Relaxed point defects in Ca2Ta2O7 (P21)

Each is one defect in a periodic cell, named by the atoms that it adds and removes. Nearby atoms may have rearranged, and its site needn't be the most stable one. Unless it was free, the lattice is the bulk crystal's, which may come from another functional.

O in place of one Ta atom (Ca16O57Ta15, charge -2, atomic moments summing to 0.9 μB), loosely relaxed in r2SCAN:
88
Lattice="7.6785 -5.482 -0.0006 7.6785 5.482 -0.0006 -1.9345 0 13.3511" pbc="T T T"
O 3.038 1.368 0.736
Ca 0.922 0.05 0.8
Ca 8.67 0.011 0.841
O 10.704 1.44 0.818
Ca 4.837 -0.174 0.864
O 6.536 -4.242 1.004
O 6.656 1.247 1.022
Ca 12.437 -0.303 1.136
O 6.845 -1.547 1.269
O 6.953 3.932 1.29
O 10.356 -1.416 1.468
O 2.711 -1.248 1.483
Ta 10.58 -3.052 2.253
Ta 10.541 2.632 2.286
Ta 6.757 -3.031 2.418
Ta 6.812 2.465 2.445
O 8.672 -3.483 2.539
O 4.838 2.768 2.612
O 4.759 -2.832 2.716
O 8.74 1.916 2.671
O 11.211 0.257 3.422
O 6.393 -4.656 3.752
O 6.36 0.865 3.803
O 3.18 0.979 3.839
O 10.189 -0.401 3.992
O 10.357 -1.799 4.134
O 2.679 -2.024 4.242
O 6.957 -2.008 4.23
O 7.114 3.461 4.221
Ca 4.797 -3.182 5.081
Ca 4.762 2.39 5.057
Ta 6.682 -0.323 5.228
Ta 6.69 5.122 5.186
Ta 2.849 -0.304 5.252
O 12.613 -0.904 5.449
O 0.977 0.142 5.403
O 4.745 -0.877 5.541
Ca 8.804 2.232 5.482
Ca 8.722 -2.851 5.612
O 8.432 -0.008 5.68
O 6.318 -4.319 6.505
O 3.262 1.191 6.515
O 6.186 1.194 6.536
O 10.927 1.454 6.523
O 7.057 3.869 6.942
O 6.905 -1.665 6.974
O 2.541 -1.488 6.976
O 10.199 -1.699 7.096
Ca 12.213 -0.341 7.579
O 8.601 -3.672 7.916
Ca 4.773 -0.382 7.877
O 8.597 1.887 7.871
Ta 6.68 -3.184 8.24
Ca 8.595 -0.418 8.18
Ta 10.538 2.322 8.181
Ta 6.681 2.381 8.182
Ca 0.935 -0.476 8.324
Ta 2.843 2.364 8.306
O 4.765 2.822 8.3
O 4.775 -2.697 8.356
O 6.39 -4.911 9.106
O 3.096 0.573 9.132
O 6.482 0.637 9.12
O 10.722 0.593 9.094
O 7.177 -2.056 9.685
O 2.354 -2.012 9.695
O 7.16 3.446 9.682
O 10.046 -2.131 9.837
O 0.926 0.112 10.703
O 8.623 0.076 10.708
O 4.786 -0.898 10.755
O 12.443 -0.926 10.811
Ta -1.019 -0.383 10.938
Ta 2.879 -0.396 10.935
Ta 6.69 -0.375 10.941
Ta 10.566 -0.359 10.985
Ca 8.67 -3.138 11.861
O 10.809 1.211 11.897
Ca 8.658 2.32 11.892
O 6.455 -4.357 12.037
O 3.122 1.119 12.005
O 6.479 1.12 12.051
O 2.662 -1.556 12.43
O 6.922 -1.559 12.379
O 6.93 3.927 12.381
Ca 4.786 -2.774 12.47
O 10.345 -1.487 12.499
Ca 4.79 2.702 12.489

O in place of one Ta atom (Ca16O57Ta15, charge -4, atomic moments summing to 0.9 μB), loosely relaxed in r2SCAN:
88
Lattice="7.6785 -5.482 -0.0006 7.6785 5.482 -0.0006 -1.9345 0 13.3511" pbc="T T T"
Ca 0.93 0.103 0.82
O 3.085 1.353 0.828
O 10.744 1.452 0.759
Ca 8.66 0.067 0.857
O 6.41 -4.212 0.979
O 6.545 1.253 1.021
O 6.971 -1.53 1.252
Ca 4.732 -0.262 1.258
Ca 12.393 -0.335 1.306
O 6.94 3.959 1.272
O 10.299 -1.362 1.538
O 2.592 -1.292 1.465
Ta 10.549 2.602 2.263
O 8.613 -3.586 2.421
Ta 6.753 -3.008 2.38
Ta 10.512 -2.964 2.404
Ta 6.768 2.49 2.423
O 8.697 1.961 2.508
O 4.799 -2.508 2.58
O 4.843 2.849 2.635
O 11.311 0.761 3.384
O 3.424 0.556 3.646
O 6.349 -4.666 3.716
O 6.413 0.837 3.795
O 10.102 0.363 3.892
O 10.338 -2.478 4.206
O 2.678 -2.134 4.249
O 6.934 -2.053 4.227
O 7.15 3.444 4.218
Ca 4.766 -3.268 4.996
Ca 4.683 2.399 5.04
Ta 2.883 -0.361 5.17
Ta 6.647 -0.371 5.22
Ta 6.715 5.11 5.153
O 1.011 0.126 5.307
O 12.632 -0.894 5.419
Ca 8.92 2 5.389
Ca 8.742 -2.794 5.622
O 4.76 -0.989 5.584
O 8.417 -0.182 5.701
O 6.342 -4.32 6.493
O 3.269 1.112 6.475
O 6.194 1.167 6.516
O 10.971 1.421 6.556
O 6.861 -1.668 7.018
O 2.539 -1.544 7.022
O 7.036 3.891 6.959
O 10.235 -1.718 7.127
Ca 12.214 -0.359 7.554
O 8.594 1.846 7.843
O 8.606 -3.678 7.938
Ca 4.763 -0.403 7.861
Ta 6.672 -3.188 8.239
Ca 8.6 -0.451 8.204
Ta 10.532 2.334 8.191
Ta 6.697 2.375 8.152
Ca 0.949 -0.486 8.335
Ta 2.843 2.341 8.329
O 4.77 2.773 8.291
O 4.768 -2.725 8.422
O 6.396 -4.931 9.106
O 3.083 0.533 9.119
O 6.477 0.626 9.118
O 10.703 0.553 9.078
O 2.344 -2.036 9.746
O 7.173 -2.047 9.68
O 7.159 3.433 9.667
O 10.064 -2.128 9.84
O 0.926 0.104 10.733
O 8.623 0.098 10.716
O 4.784 -0.895 10.792
O 12.442 -0.92 10.822
Ta -1.02 -0.367 10.941
Ta 6.692 -0.361 10.943
Ta 2.883 -0.358 10.989
Ta 10.569 -0.323 10.985
O 10.842 1.299 11.779
O 3.154 1.249 11.855
Ca 8.684 2.365 11.889
O 6.443 -4.343 12.045
O 6.471 1.14 12.048
Ca 8.708 -3.136 12.057
O 6.946 -1.541 12.376
O 6.924 3.93 12.366
Ca 4.786 -2.721 12.487
O 2.671 -1.451 12.527
O 10.339 -1.401 12.538
Ca 4.785 2.739 12.506

O in place of one Ta atom (Ca16O57Ta15, charge -6, atomic moments summing to 0.9 μB), loosely relaxed in r2SCAN:
88
Lattice="7.6785 -5.482 -0.0006 7.6785 5.482 -0.0006 -1.9345 0 13.3511" pbc="T T T"
Ca 0.899 -0.075 0.815
O 6.415 -4.289 0.92
Ca 8.545 -0.02 0.859
O 3.071 1.182 0.942
O 6.399 1.17 0.94
O 10.73 1.259 0.856
O 6.868 -1.615 1.337
O 6.902 3.85 1.279
Ca 4.716 -0.462 1.414
Ca 12.387 -0.419 1.402
O 10.223 -1.554 1.489
O 2.555 -1.521 1.501
Ta 6.672 -3.154 2.387
Ta 10.457 -3.124 2.416
Ta 6.657 2.337 2.38
Ta 10.478 2.359 2.371
O 8.572 -3.69 2.498
O 8.578 1.826 2.54
O 4.737 -2.673 2.641
O 4.73 2.856 2.641
O 13.88 0.623 3.546
O 10.996 0.645 3.583
O 6.139 0.715 3.611
O 3.321 0.65 3.658
O 2.626 -2.156 4.25
O 6.863 -2.164 4.22
O 10.218 -2.227 4.245
O 6.924 3.315 4.175
O 8.586 0.018 4.86
O 0.934 0.069 5.017
Ca 4.759 2.286 5.049
Ca 4.729 -3.206 5.129
Ta 10.484 -0.454 5.094
Ta 6.696 5.082 5.101
Ta 2.845 -0.4 5.188
Ta 6.667 -0.4 5.152
O 12.429 -0.892 5.383
O 4.751 -0.905 5.522
Ca 8.585 2.336 5.475
Ca 8.391 -3.081 5.781
O 6.383 -4.397 6.221
O 10.665 1.104 6.269
O 3.158 1.162 6.321
O 6.433 1.24 6.263
O 2.321 -1.559 6.831
O 10.14 -1.562 6.76
O 7.15 -1.293 6.761
O 7.13 3.963 6.786
O 4.551 -2.937 7.714
O 8.546 1.772 7.74
O 4.858 2.893 7.71
Ca 12.559 -0.021 7.782
O 8.813 -3.556 7.92
Ta 2.955 2.297 8.132
Ta 6.681 2.384 8.139
Ca 5.218 -0.869 8.177
Ta 10.439 2.363 8.168
Ca 8.676 -0.58 8.317
Ca 0.841 -0.268 8.352
O 3.278 0.634 9.04
O 10.722 0.67 9.035
O 6.484 -4.984 9.17
O 6.292 0.875 9.171
O 10.555 -1.886 9.449
O 6.981 -1.602 9.466
O 2.514 -1.934 9.597
O 7.133 3.493 9.568
O 8.592 0.696 10.587
O 0.997 0.05 10.739
O 4.837 -0.838 10.774
O 8.639 -1.567 10.873
O 12.397 -0.774 10.91
Ta -1.068 -0.251 10.895
Ta 6.924 -0.389 11.016
Ta 2.975 -0.259 10.968
Ta 10.396 -0.339 10.991
O 10.781 1.294 11.782
O 3.147 1.385 11.757
O 6.512 -4.3 12.127
Ca 8.633 2.433 12.077
O 6.507 1.136 12.169
Ca 8.645 -3.239 12.285
O 6.908 3.948 12.332
Ca 4.852 2.768 12.442
Ca 4.746 -2.73 12.451
O 6.756 -1.53 12.516
O 2.738 -1.356 12.518
O 10.385 -1.354 12.618

Ca in place of one O atom (Ca17O55Ta16, charge +2), loosely relaxed in r2SCAN:
88
Lattice="7.6785 -5.482 -0.0006 7.6785 5.482 -0.0006 -1.9345 0 13.3511" pbc="T T T"
Ca 1.001 -0.098 0.84
O 6.647 -4.3 0.936
Ca 8.596 -0.032 0.87
O 6.412 1.183 0.941
O 10.726 1.182 0.873
O 3.024 1.188 1.142
O 6.936 -1.616 1.245
O 6.926 3.847 1.237
Ca 4.725 -0.472 1.318
O 2.62 -1.574 1.398
Ca 12.51 -0.37 1.387
O 10.294 -1.58 1.476
Ta 6.698 2.377 2.35
Ta 10.498 2.353 2.327
Ta 6.737 -3.088 2.361
Ta 10.506 -3.081 2.571
O 4.788 -2.728 2.581
O 8.605 1.84 2.6
O 4.795 2.867 2.702
O 8.609 -3.535 2.831
O 6.256 -4.769 3.679
O 10.988 0.723 3.693
O 6.246 0.761 3.718
O 3.342 0.759 3.807
O 2.666 -2.079 4.22
O 6.841 -2.057 4.213
O 6.957 3.415 4.2
O 10.376 -2.1 4.365
Ca 4.768 -3.172 4.962
Ta 6.669 -0.368 5.146
Ca 4.811 2.319 5.071
Ta 6.693 5.076 5.115
Ta 2.882 -0.423 5.183
Ta 10.569 -0.337 5.184
O 8.622 0.006 5.193
O 0.948 0.028 5.276
Ca 8.575 -3.092 5.393
Ca 8.635 2.362 5.407
O 12.486 -0.848 5.541
O 4.778 -0.88 5.577
O 6.372 -4.286 6.398
O 6.371 1.171 6.426
O 10.88 1.198 6.401
O 3.213 1.161 6.481
O 7.071 -1.556 6.835
O 2.514 -1.578 6.894
O 10.24 -1.509 6.92
O 7.036 3.9 6.855
O 8.618 -3.526 7.827
O 8.625 1.85 7.755
Ca 12.502 -0.339 7.941
Ta 6.637 -3.072 8
Ca 4.7 -0.321 7.982
O 4.746 -2.708 8.06
Ta 2.901 2.405 8.064
Ta 6.744 2.364 8.115
O 4.809 2.766 8.082
Ca 0.943 -0.428 8.173
Ta 10.491 2.367 8.176
Ca 8.628 -0.435 8.298
O 10.715 0.667 9.045
O 6.647 -4.709 9.122
O 2.897 0.746 9.139
O 6.51 0.705 9.091
O 7.059 -1.925 9.494
O 7.136 3.536 9.539
O 2.46 -1.955 9.608
O 10.134 -1.973 9.584
Ca 8.539 -3.497 10.291
O 12.477 -0.764 10.557
O 4.742 -0.718 10.624
O 8.627 0.048 10.726
Ta 6.657 -0.289 10.923
Ta 6.718 5.027 10.922
Ta 2.815 -0.378 11.002
Ta 10.59 -0.267 10.958
O 2.571 1.299 11.782
O 10.832 1.342 11.773
O 6.945 -4.352 11.936
O 6.466 1.147 12.087
Ca 8.679 2.317 12.193
O 6.854 -1.552 12.298
O 6.851 3.875 12.343
Ca 4.841 -2.791 12.454
O 2.699 -1.461 12.505
O 10.491 -1.356 12.513
Ca 4.711 2.658 12.458
Ca 8.706 -2.744 12.923

Ca in place of one O atom (Ca17O55Ta16, charge +4), loosely relaxed in r2SCAN:
88
Lattice="7.6785 -5.482 -0.0006 7.6785 5.482 -0.0006 -1.9345 0 13.3511" pbc="T T T"
Ca 1.015 -0.197 0.763
Ca 8.612 -0.086 0.929
O 10.738 1.087 0.929
O 6.72 -4.335 0.955
O 6.383 1.146 0.961
O 2.657 -1.703 1.184
O 6.932 -1.645 1.204
Ca 4.729 -0.525 1.218
O 2.985 1.114 1.207
O 6.918 3.808 1.174
Ca 12.522 -0.417 1.314
O 10.31 -1.63 1.441
Ta 10.507 2.334 2.306
Ta 6.688 2.371 2.335
Ta 6.746 -3.098 2.354
Ta 10.505 -3.088 2.584
O 4.79 -2.725 2.566
O 8.606 1.861 2.598
O 4.796 2.875 2.705
O 8.606 -3.473 2.904
O 6.269 -4.703 3.713
O 10.951 0.786 3.746
O 6.279 0.836 3.777
O 3.34 0.821 3.868
O 2.651 -2.01 4.162
O 6.83 -2 4.207
O 6.974 3.474 4.164
O 10.374 -2.053 4.377
Ca 4.761 -3.145 4.952
Ta 6.666 -0.351 5.149
Ca 4.813 2.355 5.077
Ta 6.684 5.092 5.102
Ta 2.886 -0.41 5.181
Ta 10.558 -0.318 5.191
Ca 8.559 -3.078 5.349
O 8.615 0.022 5.29
O 0.943 0.043 5.385
Ca 8.637 2.379 5.358
O 12.482 -0.803 5.52
O 4.774 -0.85 5.576
O 6.346 -4.261 6.446
O 3.236 1.18 6.542
O 6.34 1.198 6.503
O 10.894 1.226 6.465
O 6.968 3.897 6.839
O 2.551 -1.584 6.884
O 7.005 -1.51 6.865
O 10.315 -1.469 6.964
O 8.612 -3.434 7.796
O 8.621 1.898 7.782
Ca 0.921 -0.335 7.923
Ca 4.756 -0.265 7.908
Ca 12.447 -0.298 7.853
Ta 6.626 -3.025 8.002
Ta 2.896 2.438 8.077
Ta 6.737 2.378 8.117
O 4.738 -2.661 8.174
Ta 10.487 2.38 8.18
O 4.806 2.792 8.216
Ca 8.63 -0.412 8.265
O 6.743 -4.714 9.141
O 10.733 0.717 9.103
O 2.763 0.71 9.153
O 6.5 0.772 9.167
O 7.089 -1.883 9.497
O 7.277 3.667 9.507
O 10.082 -1.955 9.606
O 2.338 -1.882 9.625
Ca 8.52 -3.474 10.281
O 12.39 -0.818 10.549
O 4.82 -0.707 10.663
O 8.636 0.154 10.704
Ta 6.518 4.945 10.799
Ta 3.002 -0.478 10.896
Ta 6.761 -0.278 10.966
Ta 10.514 -0.27 10.997
O 2.483 1.123 11.735
O 7.028 -4.499 11.839
O 10.846 1.262 11.907
O 6.934 -1.627 12.25
O 6.491 1.084 12.187
O 6.778 3.801 12.221
O 2.771 -1.54 12.407
Ca 8.677 2.347 12.351
Ca 4.888 -2.846 12.485
O 10.442 -1.452 12.47
Ca 4.694 2.575 12.474
Ca 8.717 -2.885 12.941

Ca in place of one O atom (Ca17O55Ta16, charge -2), loosely relaxed in r2SCAN:
88
Lattice="7.6785 -5.482 -0.0006 7.6785 5.482 -0.0006 -1.9345 0 13.3511" pbc="T T T"
Ca 0.964 -0.076 0.812
O 6.556 -4.288 0.921
Ca 8.657 -0.017 0.854
O 6.426 1.182 0.945
O 10.78 1.226 0.874
O 3.063 1.189 1.074
O 6.998 -1.617 1.205
Ca 4.737 -0.477 1.329
O 6.95 3.851 1.319
O 10.313 -1.57 1.512
O 2.599 -1.549 1.455
Ca 12.518 -0.339 1.587
Ta 6.725 -3.081 2.341
Ta 6.699 2.338 2.403
Ta 10.508 2.358 2.378
O 8.624 1.814 2.542
Ta 10.521 -3.132 2.571
O 4.81 -2.655 2.573
O 8.615 -3.596 2.713
O 4.792 2.87 2.676
O 6.234 -4.776 3.619
O 6.207 0.742 3.682
O 11.055 0.709 3.655
O 3.368 0.763 3.763
O 2.708 -2.134 4.24
O 6.894 -2.062 4.156
O 6.937 3.346 4.222
O 10.355 -2.102 4.303
O 0.958 -0.079 4.997
O 8.634 0.14 4.978
Ca 4.81 -3.171 5.068
Ta 6.697 5.074 5.105
Ta 2.885 -0.413 5.208
Ta 6.73 -0.384 5.151
Ta 10.529 -0.351 5.206
Ca 4.763 2.311 5.184
Ca 8.603 -3.199 5.291
O 4.8 -0.823 5.531
O 12.476 -0.813 5.5
Ca 8.652 2.422 5.511
O 6.595 -4.293 6.292
O 2.975 1.181 6.385
O 6.456 1.182 6.386
O 10.809 1.213 6.351
O 7.156 -1.5 6.739
O 10.131 -1.459 6.848
O 7.059 3.96 6.836
O 2.526 -1.524 6.875
O 8.645 1.969 7.81
Ta 7.168 -3.14 7.948
O 4.775 -2.749 7.879
Ca 12.537 -0.367 7.931
O 4.8 2.778 7.891
Ca 4.72 -0.408 7.994
Ta 2.333 2.359 8.073
Ta 6.627 2.379 8.088
Ta 10.622 2.372 8.175
Ca 0.965 -0.529 8.343
Ca 8.619 -0.345 8.296
O 10.771 0.634 9.01
O 6.629 -4.737 9.142
O 2.931 0.692 9.107
O 6.453 0.726 9.102
O 7.036 -1.81 9.475
O 7.051 3.521 9.541
O 2.611 -1.948 9.619
O 9.98 -1.912 9.695
Ca 8.306 -3.347 10.555
O 12.428 -0.876 10.577
O 0.921 -0.156 10.69
O 8.651 0.264 10.733
O 4.787 -0.694 10.817
Ta 6.73 -0.307 10.877
Ta 10.576 -0.254 10.932
Ta 6.614 5.058 10.884
Ta 2.873 -0.24 10.984
O 10.882 1.403 11.661
O 2.806 1.449 11.802
O 6.562 -4.361 11.988
O 6.509 1.105 12.133
O 7.092 -1.62 12.208
Ca 8.71 2.371 12.154
O 6.821 3.884 12.341
Ca 4.841 -2.74 12.411
O 2.722 -1.381 12.506
Ca 4.787 2.684 12.484
O 10.574 -1.198 12.599
Ca 8.97 -2.624 13.007

Ca in place of one O atom (Ca17O55Ta16, charge +3, atomic moments summing to 0.5 μB), loosely relaxed in r2SCAN:
88
Lattice="7.6785 -5.482 -0.0006 7.6785 5.482 -0.0006 -1.9345 0 13.3511" pbc="T T T"
Ca 1.006 -0.134 0.805
O 6.675 -4.312 0.943
Ca 8.6 -0.053 0.895
O 10.729 1.141 0.898
O 6.406 1.17 0.948
O 6.932 -1.626 1.231
O 3.006 1.164 1.157
O 6.923 3.834 1.213
O 2.636 -1.629 1.298
Ca 4.727 -0.486 1.283
Ca 12.513 -0.387 1.374
O 10.299 -1.598 1.461
Ta 10.502 2.347 2.319
Ta 6.696 2.377 2.344
Ta 6.741 -3.091 2.36
Ta 10.505 -3.083 2.571
O 4.789 -2.727 2.578
O 8.606 1.851 2.605
O 4.795 2.868 2.701
O 8.608 -3.511 2.864
O 6.261 -4.748 3.689
O 10.979 0.743 3.711
O 6.256 0.786 3.738
O 3.338 0.777 3.823
O 2.66 -2.052 4.196
O 6.838 -2.038 4.216
O 6.961 3.436 4.188
O 10.377 -2.081 4.368
Ca 4.765 -3.162 4.96
Ta 6.669 -0.362 5.144
Ca 4.814 2.332 5.069
Ta 6.689 5.083 5.11
Ta 2.887 -0.416 5.179
Ta 10.565 -0.33 5.183
O 8.62 0.014 5.229
O 0.946 0.029 5.338
Ca 8.575 -3.087 5.379
Ca 8.637 2.371 5.391
O 12.485 -0.833 5.534
O 4.777 -0.868 5.576
O 6.359 -4.277 6.42
O 10.887 1.204 6.431
O 3.222 1.17 6.501
O 6.359 1.179 6.458
O 7.007 3.892 6.848
O 2.537 -1.589 6.889
O 7.046 -1.539 6.852
O 10.264 -1.498 6.937
O 8.616 -3.495 7.821
O 8.624 1.868 7.773
Ca 4.721 -0.295 7.937
Ca 12.481 -0.314 7.888
Ta 6.634 -3.05 8.004
Ca 0.937 -0.392 8.044
O 4.744 -2.689 8.117
Ta 2.901 2.422 8.071
Ta 6.74 2.366 8.116
O 4.809 2.782 8.142
Ta 10.49 2.37 8.182
Ca 8.629 -0.429 8.285
O 6.681 -4.723 9.121
O 2.856 0.726 9.133
O 6.501 0.726 9.121
O 10.726 0.682 9.07
O 7.079 -1.921 9.507
O 7.203 3.583 9.526
O 10.11 -1.974 9.6
O 2.403 -1.928 9.615
Ca 8.536 -3.516 10.283
O 12.445 -0.78 10.571
O 4.767 -0.711 10.646
O 8.627 0.084 10.716
Ta 6.702 -0.281 10.944
Ta 6.62 4.991 10.86
Ta 2.904 -0.418 10.951
Ta 10.551 -0.26 10.979
O 2.558 1.24 11.755
O 10.826 1.321 11.823
O 6.964 -4.403 11.884
O 6.478 1.13 12.124
O 6.877 -1.573 12.289
Ca 8.675 2.345 12.279
O 6.817 3.853 12.291
Ca 4.86 -2.816 12.469
O 2.727 -1.482 12.464
O 10.471 -1.385 12.501
Ca 4.696 2.624 12.466
Ca 8.708 -2.79 12.923

Ca in place of one O atom (Ca17O55Ta16, charge -1, atomic moments summing to 0.7 μB), loosely relaxed in r2SCAN:
88
Lattice="7.6785 -5.482 -0.0006 7.6785 5.482 -0.0006 -1.9345 0 13.3511" pbc="T T T"
Ca 0.965 -0.053 0.799
O 6.585 -4.279 0.919
Ca 8.654 -0.018 0.861
O 6.427 1.187 0.936
O 10.775 1.212 0.88
O 3.045 1.193 1.08
O 6.998 -1.61 1.234
O 6.957 3.859 1.291
O 2.587 -1.555 1.421
Ca 4.734 -0.454 1.35
O 10.318 -1.574 1.522
Ca 12.536 -0.326 1.557
Ta 6.737 -3.083 2.357
Ta 6.714 2.363 2.374
Ta 10.505 2.372 2.359
Ta 10.514 -3.126 2.583
O 4.797 -2.671 2.567
O 8.627 1.805 2.558
O 8.615 -3.598 2.744
O 4.805 2.856 2.677
O 6.228 -4.8 3.608
O 6.225 0.712 3.658
O 11.034 0.715 3.667
O 3.394 0.733 3.755
O 2.699 -2.12 4.231
O 6.856 -2.103 4.185
O 6.962 3.339 4.211
O 10.375 -2.134 4.329
Ca 4.798 -3.175 5.002
O 8.627 0.029 5.034
Ta 6.708 -0.375 5.118
O 0.97 -0.031 5.089
Ca 4.785 2.313 5.118
Ta 6.696 5.063 5.101
Ta 2.894 -0.415 5.201
Ta 10.558 -0.35 5.184
Ca 8.605 -3.163 5.349
O 12.475 -0.822 5.504
Ca 8.66 2.366 5.479
O 4.812 -0.837 5.593
O 6.541 -4.286 6.3
O 3.037 1.192 6.398
O 6.478 1.203 6.364
O 10.8 1.245 6.362
O 7.186 -1.535 6.773
O 7.016 3.958 6.832
O 2.547 -1.534 6.876
O 10.191 -1.446 6.897
Ta 6.859 -3.102 7.934
Ca 12.515 -0.409 7.927
O 8.63 1.974 7.859
O 4.822 -2.766 7.96
O 4.724 2.708 7.951
Ca 4.704 -0.422 8.061
Ta 2.669 2.408 8.094
Ta 6.655 2.364 8.063
Ta 10.592 2.362 8.141
Ca 0.963 -0.483 8.27
Ca 8.623 -0.367 8.308
O 10.765 0.645 9.025
O 6.615 -4.722 9.079
O 2.953 0.725 9.103
O 6.468 0.726 9.109
O 6.963 -1.797 9.465
O 7.008 3.542 9.515
O 2.641 -1.901 9.586
O 10.008 -1.931 9.644
Ca 8.308 -3.336 10.47
O 12.428 -0.847 10.558
O 0.905 -0.152 10.613
O 8.666 0.191 10.736
O 4.771 -0.656 10.85
Ta 6.717 -0.281 10.89
Ta 6.629 5.03 10.884
Ta 2.851 -0.285 10.999
Ta 10.595 -0.191 10.952
O 10.873 1.448 11.691
O 2.772 1.429 11.783
O 6.579 -4.354 11.945
O 6.527 1.138 12.13
O 7.072 -1.614 12.208
Ca 8.691 2.375 12.217
O 6.816 3.886 12.336
Ca 4.882 -2.73 12.436
O 2.686 -1.382 12.523
Ca 4.753 2.668 12.455
O 10.584 -1.199 12.581
Ca 8.959 -2.638 12.995

Ca in place of one Ta atom (Ca17O56Ta15, charge -3), loosely relaxed in r2SCAN:
88
Lattice="7.6785 -5.482 -0.0006 7.6785 5.482 -0.0006 -1.9345 0 13.3511" pbc="T T T"
O 10.698 1.38 0.715
Ca 8.627 0.059 0.824
O 3.075 1.338 0.841
Ca 0.976 0.017 0.885
O 6.391 -4.229 0.98
O 6.492 1.229 0.98
O 7.013 -1.559 1.206
Ca 4.666 -0.354 1.335
O 6.935 3.92 1.271
Ca 12.336 -0.312 1.408
O 2.609 -1.41 1.525
O 10.227 -1.387 1.602
Ta 6.713 -3.003 2.343
Ta 10.532 2.391 2.317
Ta 10.476 -3.019 2.398
Ta 6.725 2.437 2.382
O 8.602 -3.638 2.469
O 4.837 -2.436 2.586
O 8.64 1.861 2.558
O 4.797 2.871 2.635
O 11.283 0.913 3.35
O 3.378 0.595 3.622
O 6.365 -4.667 3.744
O 6.239 0.796 3.74
O 6.994 -2.019 4.215
O 7.047 3.441 4.197
O 10.3 -2.454 4.253
O 2.638 -2.109 4.274
Ca 4.764 -3.21 4.941
Ca 10.535 -0.376 4.963
Ca 4.728 2.314 5.018
Ta 2.91 -0.39 5.128
Ta 6.697 -0.34 5.169
Ta 6.704 5.109 5.15
O 0.993 0.032 5.284
O 8.463 0.179 5.389
O 12.622 -0.949 5.539
Ca 8.631 -3.094 5.569
O 4.777 -0.934 5.556
Ca 8.682 2.428 5.555
O 3.226 1.137 6.447
O 6.388 -4.303 6.464
O 6.236 1.176 6.5
O 10.978 1.357 6.507
O 7.023 -1.609 6.931
O 7.121 3.866 6.921
O 10.171 -1.672 7.005
O 2.531 -1.556 6.975
Ca 12.394 -0.315 7.73
Ca 4.759 -0.347 7.833
O 8.618 -3.667 7.909
O 8.616 1.855 7.887
Ta 6.712 -3.124 8.201
Ta 10.56 2.341 8.161
Ta 2.85 2.38 8.235
Ta 6.706 2.371 8.176
O 4.78 2.811 8.199
O 4.808 -2.675 8.281
Ca 0.982 -0.465 8.343
Ca 8.648 -0.438 8.276
O 6.427 -4.835 9.119
O 3.095 0.608 9.089
O 10.76 0.609 9.076
O 6.469 0.66 9.111
O 7.186 -1.983 9.626
O 7.136 3.492 9.634
O 2.417 -1.994 9.674
O 10.093 -2.031 9.723
O 0.942 0.104 10.722
O 8.635 0.134 10.689
O 4.804 -0.871 10.765
O 12.455 -0.871 10.794
Ta 6.704 -0.323 10.947
Ta -1 -0.321 10.966
Ta 2.91 -0.314 10.975
Ta 10.576 -0.293 11.001
O 3.157 1.311 11.796
O 10.844 1.337 11.772
O 6.464 1.168 12.041
Ca 8.701 2.397 11.981
O 6.478 -4.319 12.083
Ca 8.716 -3.137 12.095
O 6.974 -1.522 12.348
O 6.925 3.946 12.355
Ca 4.801 -2.711 12.476
O 2.693 -1.41 12.5
O 10.333 -1.378 12.531
Ca 4.78 2.775 12.496

Ta in place of one O atom (Ca16O55Ta17, charge +1), loosely relaxed in r2SCAN:
88
Lattice="7.6785 -5.482 -0.0006 7.6785 5.482 -0.0006 -1.9345 0 13.3511" pbc="T T T"
Ca 0.955 -0.051 0.865
Ca 8.622 -0.009 0.867
O 10.739 1.233 0.86
O 6.539 -4.292 0.969
O 3.048 1.199 1.022
O 6.477 1.185 0.96
O 6.938 -1.595 1.247
Ca 4.745 -0.436 1.274
O 6.933 3.871 1.269
O 10.318 -1.596 1.365
O 2.613 -1.525 1.435
Ca 12.464 -0.378 1.371
Ta 10.509 2.388 2.331
Ta 6.717 -3.068 2.354
Ta 6.729 2.378 2.36
Ta 10.536 -3.079 2.457
O 4.788 -2.68 2.613
O 8.626 1.85 2.6
O 8.623 -3.556 2.731
O 4.795 2.842 2.672
O 11.044 0.698 3.648
O 6.301 -4.753 3.716
O 6.222 0.74 3.695
O 3.3 0.732 3.756
O 2.68 -2.138 4.245
O 6.875 -2.065 4.211
O 6.937 3.365 4.226
O 10.37 -2.093 4.277
Ca 4.789 -3.19 4.988
Ca 4.804 2.295 5.045
Ta 6.703 -0.35 5.13
Ta 10.561 -0.334 5.135
O 8.634 0.065 5.09
Ta 6.677 5.045 5.136
Ca 8.601 -3.199 5.185
Ta 2.912 -0.452 5.158
O 0.958 -0.067 5.263
O 12.459 -0.882 5.547
Ca 8.639 2.391 5.505
O 4.814 -0.893 5.565
O 6.405 -4.334 6.392
O 3.182 1.137 6.413
O 6.415 1.149 6.42
O 10.859 1.166 6.394
O 7.212 -1.557 6.822
O 2.59 -1.588 6.906
O 10.092 -1.533 6.857
O 6.997 3.893 6.88
O 8.633 1.947 7.836
Ta 6.78 -3.061 7.929
Ta 2.782 2.41 7.947
Ca 4.683 -0.333 7.974
Ca 12.556 -0.348 7.958
O 4.792 -2.71 8.133
O 4.784 2.754 8.104
Ca 0.958 -0.609 8.227
Ta 6.678 2.374 8.184
Ta 10.58 2.371 8.224
Ca 8.639 -0.337 8.32
O 10.751 0.63 9.046
O 6.502 0.661 9.083
O 2.92 0.774 9.125
O 6.634 -4.673 9.154
O 2.481 -1.944 9.633
O 7.095 3.554 9.582
Ta 8.622 -3.403 9.685
O 10.04 -1.965 9.713
O 7.203 -1.942 9.661
O 12.465 -0.764 10.638
O 0.942 0.118 10.583
O 4.778 -0.709 10.663
O 8.635 0.152 10.733
Ta -1.022 -0.285 10.965
Ta 6.699 -0.264 10.964
Ta 2.91 -0.242 11.005
Ta 10.575 -0.244 11.002
O 10.825 1.382 11.779
O 2.988 1.364 11.888
O 6.561 -4.305 12.122
O 6.502 1.203 12.095
Ca 8.686 2.39 12.155
O 6.907 3.964 12.328
O 6.851 -1.483 12.362
Ca 4.82 -2.737 12.46
O 2.698 -1.395 12.473
O 10.46 -1.321 12.549
Ca 4.779 2.742 12.471
Ca 8.695 -2.827 12.678
